Relaxed structures from a DFT study of O2 adsorbed on amorphous Si2N2O with 1.7 NH2, 3.4 OH and 3.4 NH per nm²

They can include metastable forms and reference structures, such as a clean host or a free molecule. Learned potentials proposed many of the starting structures, and made any amorphous part.

A slab (H24N38O20Si35, net moment 2 μB), relaxed in r2SCAN+rVV10 with the first 43 atoms held:
117
Lattice="10.922 0 0 0.0679 10.7905 0 0 0 29" pbc="T T F"
H 0.708 9.594 5
H 10.115 7.177 5.79
N 0.896 10.101 5.853
H 7.609 5.787 5.981
H 4.85 7.588 6.139
H 3.106 3.447 6.18
H 0.412 4.178 6.151
H 6.426 8.573 6.28
H 3.903 5.499 6.486
H 7.761 3.693 6.649
O 9.733 1.228 6.785
H 4.053 0.94 6.923
N 7.094 8.241 6.956
Si 10.594 10.637 6.956
N 2.712 3.195 7.079
Si 4.576 6.609 7.206
Si 7.427 6.565 7.23
Si 10.137 7.73 7.165
N 9.49 9.339 7.226
N 7.232 0.273 7.261
Si 1.631 9.395 7.302
H 3.095 9.39 7.338
N 7.762 3.068 7.436
Si 1.142 3.917 7.402
H 6.286 0.528 7.525
Si 8.35 1.5 7.583
N 0.922 7.84 7.628
Si 3.59 1.934 7.909
Si 7.85 9.495 7.861
N 6.018 6.035 8.082
N 8.939 6.819 8.06
N 0.775 10.541 8.269
N 3.588 7.161 8.469
O 0.424 2.97 8.571
N 1.164 5.246 8.554
Si 1.85 6.815 8.665
O 4.874 2.335 8.835
O 2.588 1.441 9.069
Si 8.107 3.356 9.133
N 8.503 1.684 9.304
N 9.365 4.446 9.44
Si 9.002 6.091 9.548
Si 0.161 4.258 9.594
Si 1.458 0.44 9.608
N 7.652 9.655 9.614
Si 6.161 5.466 9.728
N 6.686 3.828 9.954
Si 3.834 7.178 10.188
Si 7.765 0.535 10.252
Si 5.568 2.564 10.29
O 10.337 6.606 10.291
N 2.103 7.256 10.347
O 2.45 10.035 10.27
N 7.522 6.309 10.387
O 4.795 5.891 10.498
N 0.433 1.041 10.886
N 6.264 1.104 10.96
O 4.39 8.376 11.141
Si 1.805 8.781 11.067
N 0.134 9.107 11.071
O 4.605 3.359 11.308
N 0.421 4.018 11.322
Si 7.957 9.212 11.329
N 8.798 10.73 11.534
Si 10.422 7.64 11.55
Si 10.465 10.613 11.678
Si 0.835 2.416 11.869
Si 7.996 6.414 12.03
N 8.823 7.913 11.973
N 2.453 2.231 12.332
N 6.636 9.342 12.434
Si 5.927 0.19 12.454
Si 3.682 3.375 12.608
Si 10.744 5.072 12.704
N 0.362 6.741 12.701
N 2.309 8.681 12.718
Si 3.986 8.982 12.659
N 8.979 5.151 12.752
N 4.314 10.692 12.76
O 3.175 4.822 13.108
O 10.906 2.146 13.265
N 6.87 6.453 13.292
O 10.725 10.468 13.305
Si 3.246 1.132 13.423
O 6.616 1.047 13.674
Si 6.444 8.101 13.721
Si 1.372 7.674 13.774
N 4.363 2.43 13.898
N 4.771 8.213 13.949
O 6.735 3.774 13.978
Si 7.723 5.069 13.995
Si 0.331 0.873 14.231
N 0.598 4.575 14.154
Si 6.011 2.37 14.407
H 4.239 7.47 14.396
N 2.015 0.674 14.523
H 0.327 3.683 14.537
Si 2.239 5.011 14.465
H 10.781 9.095 14.514
N 2.345 6.678 14.784
O 0.493 8.473 14.897
O 7.332 8.514 15.031
H 2.283 10.743 15.206
H 3.33 3.372 15.438
H 7.783 7.773 15.455
N 8.356 5.318 15.555
H 9.343 5.533 15.615
H 9.544 0.879 15.654
O 10.503 0.961 15.66
O 2.802 4.139 15.714
H 2.2 6.919 15.758
N 6.3 2.135 16.069
O 5.267 6.044 16.246
H 8.084 4.7 16.304
H 6.235 1.192 16.425
H 5.952 2.793 16.75
O 5.466 5.241 17.122

A slab (H24N38O20Si35, net moment 2 μB), relaxed in r2SCAN+rVV10 with the first 43 atoms held:
117
Lattice="10.922 0 0 0.0679 10.7905 0 0 0 29" pbc="T T F"
H 0.708 9.594 5
H 10.115 7.177 5.79
N 0.896 10.101 5.853
H 7.609 5.787 5.981
H 4.85 7.588 6.139
H 3.106 3.447 6.18
H 0.412 4.178 6.151
H 6.426 8.573 6.28
H 3.903 5.499 6.486
H 7.761 3.693 6.649
O 9.733 1.228 6.785
H 4.053 0.94 6.923
N 7.094 8.241 6.956
Si 10.594 10.637 6.956
N 2.712 3.195 7.079
Si 4.576 6.609 7.206
Si 7.427 6.565 7.23
Si 10.137 7.73 7.165
N 9.49 9.339 7.226
N 7.232 0.273 7.261
Si 1.631 9.395 7.302
H 3.095 9.39 7.338
N 7.762 3.068 7.436
Si 1.142 3.917 7.402
H 6.286 0.528 7.525
Si 8.35 1.5 7.583
N 0.922 7.84 7.628
Si 3.59 1.934 7.909
Si 7.85 9.495 7.861
N 6.018 6.035 8.082
N 8.939 6.819 8.06
N 0.775 10.541 8.269
N 3.588 7.161 8.469
O 0.424 2.97 8.571
N 1.164 5.246 8.554
Si 1.85 6.815 8.665
O 4.874 2.335 8.835
O 2.588 1.441 9.069
Si 8.107 3.356 9.133
N 8.503 1.684 9.304
N 9.365 4.446 9.44
Si 9.002 6.091 9.548
Si 0.161 4.258 9.594
Si 1.458 0.44 9.608
N 7.651 9.657 9.614
Si 6.161 5.466 9.728
N 6.686 3.828 9.954
Si 3.834 7.178 10.188
Si 7.764 0.536 10.254
Si 5.567 2.565 10.29
O 10.337 6.606 10.29
N 2.103 7.256 10.347
O 2.45 10.036 10.271
N 7.521 6.311 10.385
O 4.795 5.891 10.498
N 0.432 1.041 10.885
N 6.265 1.107 10.966
O 4.391 8.376 11.141
Si 1.806 8.781 11.067
N 0.135 9.108 11.071
O 4.6 3.362 11.304
N 0.422 4.018 11.321
Si 7.955 9.214 11.33
Si 10.422 7.641 11.55
N 8.798 10.731 11.536
Si 10.465 10.613 11.678
Si 0.834 2.415 11.867
Si 7.996 6.416 12.027
N 8.823 7.915 11.972
N 2.452 2.229 12.33
N 6.637 9.342 12.439
Si 5.928 0.19 12.461
Si 3.679 3.375 12.605
Si 10.743 5.074 12.7
N 8.981 5.153 12.743
N 0.363 6.742 12.7
N 2.31 8.68 12.719
Si 3.987 8.982 12.659
N 4.314 10.691 12.762
O 3.168 4.82 13.108
O 10.906 2.146 13.265
N 6.871 6.451 13.289
O 10.726 10.468 13.305
Si 3.246 1.132 13.422
O 6.612 1.042 13.687
Si 6.444 8.097 13.723
Si 1.374 7.672 13.774
N 4.362 2.431 13.893
O 6.739 3.769 13.948
Si 7.726 5.064 13.985
N 4.77 8.211 13.95
Si 0.332 0.873 14.23
N 0.59 4.577 14.154
Si 6.009 2.377 14.401
H 4.237 7.467 14.395
N 2.015 0.675 14.522
H 0.321 3.68 14.529
Si 2.232 5.008 14.465
H 10.786 9.097 14.513
N 2.344 6.675 14.785
O 0.496 8.473 14.897
O 7.323 8.496 15.043
H 2.284 10.746 15.207
H 3.331 3.372 15.435
H 7.811 7.762 15.435
N 8.372 5.303 15.54
H 9.367 5.481 15.595
H 9.545 0.876 15.655
O 10.503 0.961 15.66
O 2.785 4.127 15.712
H 2.196 6.916 15.759
N 6.294 2.182 16.071
O 5.361 5.679 16.162
H 8.075 4.708 16.299
H 6.213 1.252 16.455
H 5.938 2.862 16.726
O 4.923 6.487 16.944

A slab (H24N38O20Si35), relaxed in r2SCAN+rVV10 with the first 43 atoms held:
117
Lattice="10.922 0 0 0.0679 10.7905 0 0 0 29" pbc="T T F"
H 0.708 9.594 5
H 10.115 7.177 5.79
N 0.896 10.101 5.853
H 7.609 5.787 5.981
H 4.85 7.588 6.139
H 3.106 3.447 6.18
H 0.412 4.178 6.151
H 6.426 8.573 6.28
H 3.903 5.499 6.486
H 7.761 3.693 6.649
O 9.733 1.228 6.785
H 4.053 0.94 6.923
N 7.094 8.241 6.956
Si 10.594 10.637 6.956
N 2.712 3.195 7.079
Si 4.576 6.609 7.206
Si 7.427 6.565 7.23
Si 10.137 7.73 7.165
N 9.49 9.339 7.226
N 7.232 0.273 7.261
Si 1.631 9.395 7.302
H 3.095 9.39 7.338
N 7.762 3.068 7.436
Si 1.142 3.917 7.402
H 6.286 0.528 7.525
Si 8.35 1.5 7.583
N 0.922 7.84 7.628
Si 3.59 1.934 7.909
Si 7.85 9.495 7.861
N 6.018 6.035 8.082
N 8.939 6.819 8.06
N 0.775 10.541 8.269
N 3.588 7.161 8.469
O 0.424 2.97 8.571
N 1.164 5.246 8.554
Si 1.85 6.815 8.665
O 4.874 2.335 8.835
O 2.588 1.441 9.069
Si 8.107 3.356 9.133
N 8.503 1.684 9.304
N 9.365 4.446 9.44
Si 9.002 6.091 9.548
Si 0.161 4.258 9.594
Si 1.458 0.439 9.604
N 7.651 9.639 9.608
Si 6.162 5.464 9.736
N 6.684 3.826 9.954
Si 7.753 0.527 10.235
Si 3.834 7.167 10.189
Si 5.563 2.562 10.296
O 10.321 6.608 10.32
N 2.103 7.26 10.345
O 2.446 10.03 10.263
N 7.527 6.291 10.428
O 4.781 5.865 10.491
N 0.413 1.039 10.861
N 6.254 1.092 10.923
O 4.413 8.349 11.146
Si 1.8 8.783 11.067
N 0.126 9.117 11.087
N 0.523 4.031 11.279
Si 7.948 9.215 11.331
O 4.642 3.3 11.391
N 8.784 10.732 11.517
Si 10.412 7.655 11.571
Si 10.445 10.628 11.672
Si 0.835 2.407 11.836
N 8.81 7.913 12.02
Si 7.978 6.401 12.096
N 2.435 2.198 12.29
Si 5.893 0.244 12.436
N 6.626 9.398 12.425
Si 0.06 5.095 12.641
N 9.182 5.158 12.615
Si 4.001 8.996 12.645
Si 3.665 3.321 12.659
N 0.432 6.778 12.68
N 2.329 8.701 12.707
N 4.284 10.701 12.724
O 3.224 4.807 13.126
O 10.846 2.177 13.189
N 6.847 6.525 13.324
O 10.636 10.5 13.314
Si 3.148 1.076 13.415
O 8.619 4.289 13.43
O 6.523 1.179 13.626
Si 6.437 8.198 13.724
Si 1.419 7.702 13.78
N 4.179 2.34 13.997
N 4.774 8.29 13.983
O 6.121 3.937 14.096
N 0.749 4.529 14.09
Si 0.231 0.946 14.208
H 4.285 7.524 14.44
H 10.909 9.216 14.401
N 1.896 0.636 14.49
Si 5.819 2.387 14.481
Si 2.335 5.035 14.503
Si 6.843 5.306 14.6
H 0.192 3.978 14.724
N 2.387 6.712 14.79
O 0.509 8.529 14.85
O 8.39 4.967 15.018
H 8.224 8.474 15.052
O 7.272 8.615 15.071
H 2.128 10.69 15.167
O 10.396 1.11 15.624
H 9.458 1.327 15.605
H 3.275 3.382 15.58
O 2.935 4.266 15.803
H 2.284 6.969 15.765
N 5.941 5.89 15.91
N 6.26 2.117 16.088
H 5.119 5.416 16.25
H 6.191 6.707 16.442
H 6.356 1.192 16.472
H 6.271 2.838 16.789

A slab (H24N38O20Si35, net moment 2 μB), relaxed in r2SCAN+rVV10 with the first 43 atoms held:
117
Lattice="10.922 0 0 0.0679 10.7905 0 0 0 29" pbc="T T F"
H 0.708 9.594 5
H 10.115 7.177 5.79
N 0.896 10.101 5.853
H 7.609 5.787 5.981
H 4.85 7.588 6.139
H 3.106 3.447 6.18
H 0.412 4.178 6.151
H 6.426 8.573 6.28
H 3.903 5.499 6.486
H 7.761 3.693 6.649
O 9.733 1.228 6.785
H 4.053 0.94 6.923
N 7.094 8.241 6.956
Si 10.594 10.637 6.956
N 2.712 3.195 7.079
Si 4.576 6.609 7.206
Si 7.427 6.565 7.23
Si 10.137 7.73 7.165
N 9.49 9.339 7.226
N 7.232 0.273 7.261
Si 1.631 9.395 7.302
H 3.095 9.39 7.338
N 7.762 3.068 7.436
Si 1.142 3.917 7.402
H 6.286 0.528 7.525
Si 8.35 1.5 7.583
N 0.922 7.84 7.628
Si 3.59 1.934 7.909
Si 7.85 9.495 7.861
N 6.018 6.035 8.082
N 8.939 6.819 8.06
N 0.775 10.541 8.269
N 3.588 7.161 8.469
O 0.424 2.97 8.571
N 1.164 5.246 8.554
Si 1.85 6.815 8.665
O 4.874 2.335 8.835
O 2.588 1.441 9.069
Si 8.107 3.356 9.133
N 8.503 1.684 9.304
N 9.365 4.446 9.44
Si 9.002 6.091 9.548
Si 0.161 4.258 9.594
Si 1.458 0.44 9.608
N 7.652 9.655 9.614
Si 6.161 5.466 9.728
N 6.686 3.828 9.954
Si 3.834 7.178 10.188
Si 7.765 0.535 10.252
Si 5.568 2.564 10.29
O 10.337 6.606 10.291
N 2.103 7.256 10.347
O 2.45 10.035 10.27
N 7.522 6.309 10.387
O 4.795 5.89 10.498
N 0.433 1.041 10.886
N 6.264 1.104 10.96
O 4.391 8.376 11.141
Si 1.806 8.781 11.067
N 0.134 9.107 11.071
O 4.604 3.359 11.308
N 0.421 4.018 11.322
Si 7.957 9.213 11.329
N 8.798 10.73 11.534
Si 10.422 7.641 11.55
Si 10.465 10.613 11.678
Si 0.835 2.416 11.869
Si 7.996 6.414 12.029
N 8.823 7.913 11.973
N 2.453 2.231 12.332
N 6.637 9.342 12.435
Si 5.927 0.19 12.455
Si 3.682 3.375 12.608
Si 10.744 5.073 12.704
N 0.362 6.741 12.701
N 2.309 8.681 12.718
Si 3.987 8.982 12.659
N 8.98 5.152 12.75
N 4.314 10.692 12.76
O 3.174 4.822 13.107
O 10.906 2.146 13.265
N 6.869 6.453 13.291
O 10.725 10.468 13.304
Si 3.246 1.132 13.423
O 6.615 1.046 13.675
Si 6.444 8.101 13.72
Si 1.373 7.674 13.774
N 4.362 2.431 13.897
N 4.771 8.214 13.95
O 6.735 3.773 13.973
Si 7.724 5.068 13.993
Si 0.331 0.873 14.231
N 0.598 4.576 14.154
Si 6.011 2.37 14.406
H 4.239 7.471 14.397
N 2.015 0.675 14.523
H 0.328 3.682 14.535
Si 2.239 5.011 14.464
H 10.781 9.094 14.515
N 2.345 6.679 14.784
O 0.494 8.474 14.898
O 7.334 8.511 15.031
H 2.283 10.745 15.208
H 3.331 3.372 15.438
H 7.784 7.769 15.453
N 8.356 5.316 15.553
H 9.344 5.528 15.612
H 9.544 0.877 15.654
O 10.502 0.96 15.66
O 2.802 4.139 15.714
H 2.201 6.919 15.758
N 6.3 2.14 16.069
H 8.084 4.695 16.301
O 5.265 6.056 16.256
H 6.234 1.199 16.428
H 5.951 2.801 16.747
O 5.463 5.237 17.117

A slab (H24N38O18Si35), relaxed in r2SCAN+rVV10 with the first 43 atoms held:
115
Lattice="10.922 0 0 0.0679 10.7905 0 0 0 29" pbc="T T F"
H 0.708 9.594 5
H 10.115 7.177 5.79
N 0.896 10.101 5.853
H 7.609 5.787 5.981
H 4.85 7.588 6.139
H 3.106 3.447 6.18
H 0.412 4.178 6.151
H 6.426 8.573 6.28
H 3.903 5.499 6.486
H 7.761 3.693 6.649
O 9.733 1.228 6.785
H 4.053 0.94 6.923
N 7.094 8.241 6.956
Si 10.594 10.637 6.956
N 2.712 3.195 7.079
Si 4.576 6.609 7.206
Si 7.427 6.565 7.23
Si 10.137 7.73 7.165
N 9.49 9.339 7.226
N 7.232 0.273 7.261
Si 1.631 9.395 7.302
H 3.095 9.39 7.338
N 7.762 3.068 7.436
Si 1.142 3.917 7.402
H 6.286 0.528 7.525
Si 8.35 1.5 7.583
N 0.922 7.84 7.628
Si 3.59 1.934 7.909
Si 7.85 9.495 7.861
N 6.018 6.035 8.082
N 8.939 6.819 8.06
N 0.775 10.541 8.269
N 3.588 7.161 8.469
O 0.424 2.97 8.571
N 1.164 5.246 8.554
Si 1.85 6.815 8.665
O 4.874 2.335 8.835
O 2.588 1.441 9.069
Si 8.107 3.356 9.133
N 8.503 1.684 9.304
N 9.365 4.446 9.44
Si 9.002 6.091 9.548
Si 0.161 4.258 9.594
Si 1.459 0.439 9.608
N 7.655 9.654 9.61
Si 6.163 5.466 9.73
N 6.686 3.829 9.954
Si 3.833 7.174 10.189
Si 7.762 0.535 10.251
Si 5.565 2.565 10.291
O 10.335 6.612 10.288
N 2.102 7.257 10.346
O 2.451 10.035 10.27
N 7.525 6.311 10.393
O 4.795 5.888 10.498
N 0.432 1.04 10.886
N 6.261 1.102 10.956
O 4.388 8.367 11.147
Si 1.81 8.781 11.069
N 0.138 9.109 11.081
O 4.6 3.356 11.311
N 0.425 4.019 11.32
Si 7.956 9.209 11.322
N 8.796 10.728 11.532
Si 10.428 7.638 11.552
Si 10.462 10.616 11.677
Si 0.836 2.418 11.865
Si 8.005 6.418 12.036
N 8.83 7.919 11.985
N 2.451 2.225 12.329
Si 5.923 0.185 12.45
N 6.63 9.334 12.416
Si 3.681 3.366 12.616
Si 10.753 5.068 12.708
N 0.373 6.733 12.693
N 2.31 8.678 12.721
Si 3.987 8.975 12.664
N 8.992 5.157 12.759
N 4.309 10.682 12.756
O 3.182 4.813 13.124
O 10.899 2.155 13.258
N 6.883 6.461 13.302
O 10.71 10.483 13.312
Si 3.243 1.123 13.418
O 6.601 1.039 13.673
Si 6.439 8.105 13.719
O 6.751 3.748 13.838
Si 1.375 7.665 13.771
N 4.358 2.411 13.897
Si 7.724 5.046 13.977
N 4.772 8.213 13.963
Si 0.329 0.893 14.23
N 0.608 4.571 14.156
Si 6.01 2.395 14.373
H 4.246 7.462 14.406
H 10.868 9.175 14.419
N 2.008 0.671 14.517
Si 2.245 5.006 14.48
H 0.304 3.71 14.581
N 2.341 6.678 14.786
O 0.466 8.482 14.859
H 8.195 8.364 15.077
O 7.251 8.543 15.071
H 2.272 10.747 15.209
H 3.411 3.445 15.532
H 9.541 0.906 15.643
N 8.351 5.094 15.552
O 10.499 0.978 15.66
O 2.792 4.158 15.747
H 9.23 5.568 15.704
H 2.223 6.925 15.762
N 6.22 2.393 16.061
H 7.739 5.2 16.347
H 7.063 2.805 16.432
H 5.943 1.594 16.61
